Relaxed structures from a DFT study of the asymmetric 52.2° grain boundary (5 -11 3)/(-5 -9 7) (Σ31) in L12 Al3Sc

They can include metastable forms and reference structures, such as a clean host or a free molecule. Learned potentials proposed many of the starting structures, and made any amorphous part.

A form of the boundary (276 Al and 92 Sc atoms), relaxed in r2SCAN:
368
Lattice="10.0101 0 -0.0095 1.6684 20.7708 -0.0009 -1.6564 -0.1938 30.984" pbc="T T T"
Al 4.162 16.958 0.102
Al 9.161 16.966 0.088
Al 3.354 6.551 0.215
Sc 8.357 6.552 0.229
Al 4.178 9.304 0.501
Al 9.175 9.31 0.494
Sc 5.008 19.701 0.451
Al 10.002 19.703 0.458
Al 5.004 12.07 0.762
Sc 10.011 12.072 0.766
Al 4.179 1.664 0.867
Al 9.175 1.681 0.864
Al 10.828 14.832 1.05
Al 5.829 14.82 1.063
Sc 5.021 4.407 1.208
Al 10.027 4.401 1.215
Sc 1.655 17.565 1.401
Al 6.665 17.566 1.411
Al 0.856 7.159 1.52
Al 5.853 7.159 1.527
Al 1.678 9.92 1.796
Sc 6.663 9.916 1.82
Al 2.507 20.305 1.781
Al 7.5 20.321 1.796
Al 2.503 12.681 2.098
Al 7.51 12.678 2.096
Sc 1.67 2.263 2.197
Al 6.669 2.277 2.224
Al 3.304 15.422 2.416
Sc 8.321 15.425 2.412
Al 2.529 5 2.554
Al 7.53 4.984 2.598
Al 4.146 18.157 2.749
Sc 3.352 7.766 2.847
Al 9.15 18.165 2.755
Al 8.351 7.762 2.857
Sc 8.348 0.135 3.107
Al 4.152 10.53 3.119
Al 9.178 10.501 3.079
Al 3.324 0.132 3.153
Sc 4.994 13.293 3.339
Al 10.059 13.322 3.319
Al 4.176 2.832 3.535
Al 9.178 2.862 3.592
Al 10.852 16.03 3.671
Al 5.775 16.051 3.663
Al 5.054 5.606 3.805
Sc 10.054 5.604 3.789
Al 1.669 18.754 4.016
Sc 6.646 18.783 4.026
Al 0.844 8.369 4.128
Al 5.871 8.358 4.145
Sc 1.654 11.128 4.372
Al 6.605 11.133 4.4
Al 0.842 0.726 4.474
Al 5.831 0.731 4.493
Al 7.424 13.964 4.769
Al 1.588 3.463 4.997
Sc 6.672 3.471 5.041
Al 2.546 13.819 4.964
Al 8.214 16.663 5.136
Al 2.475 6.196 5.215
Al 7.562 6.243 5.161
Sc 3.212 16.633 5.151
Al 9.131 11.928 5.426
Al 4.183 19.304 5.418
Al 9.098 19.37 5.417
Al 3.36 9.018 5.521
Sc 8.33 9.022 5.48
Al 8.348 1.242 5.783
Al 4.121 11.71 5.753
Sc 9.953 14.607 5.839
Sc 3.302 1.239 5.926
Al 5.072 14.548 5.864
Al 4.063 4.121 5.952
Al 10.617 17.305 6.212
Al 10.06 6.817 6.316
Al 5.837 17.159 6.251
Sc 5.049 6.769 6.355
Sc 1.672 19.829 6.575
Al 6.712 19.771 6.73
Al 1.047 9.315 6.77
Al 5.681 9.54 6.783
Sc 6.685 12.194 7.03
Al 0.626 1.744 7.26
Al 5.865 1.703 7.339
Sc 1.663 12.123 7.462
Al 9.025 10.707 7.608
Al 8.254 3.182 7.66
Al 1.899 14.969 7.847
Al 5.826 4.451 7.927
Al 0.594 4.643 7.858
Al 2.797 3.154 7.984
Al 4.204 13.397 7.975
Al 9.153 13.415 8.071
Sc 6.754 15.02 8.129
Al 3.08 5.868 8.182
Sc 8.17 6.04 8.296
Al 9.276 16.27 8.316
Al 4.198 16.394 8.281
Al 4.14 19.416 8.411
Al 9.234 19.318 8.478
Al 6.671 17.84 8.704
Al 0.745 7.387 8.784
Al 5.917 7.626 8.825
Sc 3.306 8.785 8.811
Sc 1.736 17.73 8.79
Al 8.268 8.817 9.156
Al 1.636 20.61 9.314
Al 5.854 10.335 9.38
Sc 6.659 20.605 9.411
Al 0.855 10.204 9.489
Al 2.47 1.186 9.635
Al 7.501 1.231 9.595
Al 3.311 11.582 9.807
Al 4.956 2.641 9.928
Sc -0.036 2.667 10.018
Sc 8.349 11.644 10.019
Al 5.857 13.027 10.077
Al 0.868 13.023 10.155
Al 7.457 4.036 10.302
Al 2.456 4.079 10.403
Sc 3.343 14.461 10.413
Al 8.332 14.455 10.487
Al -0.071 5.455 10.644
Sc 4.974 5.468 10.581
Al 0.86 15.839 10.71
Al 5.847 15.864 10.715
Al 2.475 6.856 10.942
Sc 8.381 17.288 10.932
Al 7.475 6.846 11.033
Al 3.375 17.272 11.03
Al 4.958 8.293 11.299
Al 5.853 18.671 11.335
Al 10.875 18.673 11.338
Sc 9.991 8.258 11.408
Sc 3.355 20.079 11.64
Al 8.367 20.082 11.64
Al 2.513 9.647 11.694
Al 7.474 9.655 11.748
Al 4.161 0.712 11.993
Al 9.167 0.705 11.973
Sc 5.003 11.103 12.083
Al 10.049 11.087 12.122
Al 1.646 2.102 12.329
Sc 6.652 2.107 12.327
Al 2.512 12.497 12.399
Al 7.494 12.529 12.471
Al 4.151 3.516 12.623
Al 9.137 3.516 12.641
Al 5.01 13.924 12.715
Sc 10.021 13.92 12.742
Sc 1.629 4.919 12.99
Al 6.631 4.915 12.957
Al 2.508 15.337 13.035
Al 7.518 15.35 13.039
Al 4.144 6.322 13.277
Al 9.14 6.314 13.325
Sc 5.012 16.741 13.345
Al 10.016 16.74 13.332
Al 7.515 18.145 13.645
Al 1.658 7.724 13.652
Sc 6.641 7.728 13.655
Al 2.504 18.142 13.663
Al 4.156 9.136 13.987
Al 9.159 9.138 14.015
Al 5.003 19.545 13.995
Sc 10.009 19.547 13.976
Al 0.826 0.174 14.321
Al 5.831 0.161 14.315
Sc 1.674 10.546 14.345
Al 6.652 10.553 14.356
Sc 3.327 1.578 14.631
Al 8.327 1.568 14.654
Al 4.164 11.981 14.679
Al 9.18 11.979 14.699
Al 0.815 2.967 14.979
Al 5.823 2.968 14.972
Al 1.672 13.386 15.018
Sc 6.667 13.391 15.034
Al 3.317 4.371 15.296
Sc 8.322 4.375 15.287
Al 4.172 14.801 15.344
Al 9.178 14.803 15.337
Al 0.844 5.775 15.636
Al 5.85 5.776 15.63
Sc 1.7 16.203 15.686
Al 6.705 16.206 15.678
Sc 3.355 7.187 15.939
Al 8.35 7.191 15.956
Al 4.2 17.609 16.002
Al 9.207 17.611 15.995
Al 0.842 8.598 16.275
Al 5.858 8.596 16.295
Al 1.695 19.009 16.32
Sc 6.695 18.999 16.343
Al 3.37 10.024 16.618
Sc 8.348 10.031 16.629
Al 4.191 20.416 16.659
Al 9.196 20.403 16.652
Sc 0.013 1.03 16.998
Al 5.02 1.033 16.979
Al 0.863 11.439 16.958
Al 5.866 11.441 16.986
Al 2.507 2.432 17.329
Al 7.518 2.435 17.311
Sc 3.381 12.849 17.318
Al 8.364 12.853 17.322
Al 0.006 3.837 17.641
Sc 5.01 3.836 17.628
Al 0.883 14.263 17.649
Al 5.878 14.255 17.697
Al 2.504 5.227 17.935
Al 7.514 5.24 17.939
Al 3.391 15.662 18.017
Sc 8.393 15.658 17.984
Sc 0.001 6.657 18.231
Al 5.012 6.653 18.259
Al 0.885 17.061 18.332
Al 5.871 17.061 18.35
Al 2.528 8.048 18.503
Al 7.51 8.08 18.575
Sc 3.37 18.47 18.647
Al 8.376 18.475 18.645
Al -0.027 9.49 18.852
Sc 5.019 9.474 18.891
Al 0.855 19.872 19.001
Al 5.861 19.865 18.981
Al 2.548 10.922 19.226
Al 1.655 0.495 19.333
Sc 6.667 0.498 19.333
Al 7.509 10.93 19.28
Al -0.853 1.904 19.636
Al 4.169 1.906 19.639
Sc 0.031 12.319 19.566
Al 5.064 12.284 19.675
Al 6.647 3.306 19.944
Al 2.547 13.731 19.941
Sc 1.641 3.289 20.042
Al 7.547 13.721 20.032
Al 4.175 4.713 20.259
Al 9.162 4.738 20.264
Al 10.093 15.122 20.33
Sc 5.048 15.109 20.393
Al 1.691 6.123 20.487
Sc 6.679 6.116 20.56
Al 7.566 16.498 20.57
Al 2.565 16.541 20.672
Al 9.154 7.554 20.818
Al 4.165 7.55 20.896
Sc 1.673 8.933 20.954
Al 5.066 17.936 21.046
Sc 10.058 17.91 20.956
Al 6.711 8.995 21.166
Al 7.552 19.391 21.339
Al 2.521 19.346 21.379
Al 9.167 10.373 21.484
Sc 3.363 -0.028 21.563
Al 4.168 10.242 21.594
Al 8.386 -0.033 21.66
Al 1.754 11.76 21.817
Al 4.106 12.951 22.149
Sc 8.286 2.847 22.184
Sc 6.716 11.792 22.163
Al 9.277 13.19 22.19
Al 3.352 2.738 22.269
Al 0.788 1.259 22.496
Al 5.882 1.161 22.562
Al 5.824 4.183 22.692
Al 0.746 4.307 22.657
Sc 1.852 14.537 22.678
Sc 3.268 5.557 22.845
Al 6.942 14.709 22.792
Al 0.869 7.162 22.903
Al 5.818 7.18 22.998
Al 4.196 16.126 23.047
Al 7.225 17.423 22.989
Al 8.123 5.608 23.126
Al 9.428 15.934 23.116
Al 1.768 17.396 23.314
Al 0.997 9.87 23.366
Sc 8.359 8.455 23.512
Al 4.158 18.874 23.635
Al 9.396 18.834 23.714
Sc 3.337 8.383 23.943
Al 3.31 0.807 24.244
Al 4.341 11.037 24.191
Al 8.975 11.263 24.204
Sc 8.35 0.748 24.398
Sc 4.973 13.808 24.618
Al 4.185 3.419 24.723
Al -0.038 13.76 24.657
Al -0.595 3.272 24.761
Al 5.959 16.456 25.021
Sc 6.72 19.338 25.048
Sc 0.069 5.97 25.135
Al 4.95 6.029 25.109
Al 5.901 8.867 25.221
Al 1.674 19.335 25.19
Al 0.891 8.649 25.548
Sc 1.692 11.555 25.493
Al 6.662 11.559 25.453
Al 0.924 1.207 25.557
Al 5.839 1.273 25.556
Al 1.808 3.914 25.838
Sc 6.81 3.944 25.822
Al 2.46 14.334 25.813
Al 7.547 14.381 25.759
Sc 3.35 17.106 25.933
Al 7.476 6.758 26.01
Al 8.434 17.114 25.977
Al 2.598 6.613 26.205
Al 4.191 19.846 26.481
Al 9.18 19.851 26.5
Al 3.417 9.444 26.574
Sc 8.368 9.449 26.602
Al 4.151 12.219 26.828
Al 9.178 12.208 26.846
Sc 3.376 1.794 26.948
Al 8.353 1.823 26.958
Sc -0.032 14.973 27.184
Al 4.968 14.971 27.169
Al -0.83 4.547 27.302
Al 4.247 4.527 27.31
Al 0.844 17.715 27.381
Al 5.846 17.745 27.439
Sc 5.028 7.284 27.635
Al -0.037 7.255 27.655
Al 6.698 20.445 27.82
Al 5.87 10.047 27.855
Al 0.844 10.076 27.895
Sc 1.674 20.442 27.866
Al 1.671 12.815 28.117
Sc 6.67 12.811 28.126
Al 0.872 2.412 28.219
Al 5.876 2.42 28.224
Al 2.492 15.593 28.376
Al 7.493 15.577 28.42
Sc 1.701 5.152 28.562
Al 6.718 5.155 28.558
Al 3.353 18.3 28.749
Sc 8.352 18.314 28.776
Al 2.512 7.899 28.878
Al 7.519 7.896 28.876
Al 2.522 0.256 29.177
Al 7.515 0.272 29.192
Sc 3.36 10.661 29.154
Al 8.344 10.657 29.177
Al 4.169 13.418 29.446
Al 9.166 13.418 29.454
Al 3.357 3.011 29.562
Sc 8.367 3.012 29.573
Al -0.005 16.176 29.758
Sc 5.001 16.17 29.765
Al -0.806 5.745 29.924
Al 4.193 5.757 29.911
Al 0.847 18.896 30.11
Al 5.843 18.913 30.107
Sc 0.011 8.505 30.208
Al 5.018 8.507 30.211
Al 0.02 0.874 30.516
Sc 5.014 0.876 30.522
Al 0.847 11.267 30.48
Al 5.844 11.273 30.473
Sc 1.665 14.025 30.745
Al 6.668 14.026 30.758
Al 0.861 3.611 30.885
Al 5.86 3.619 30.871
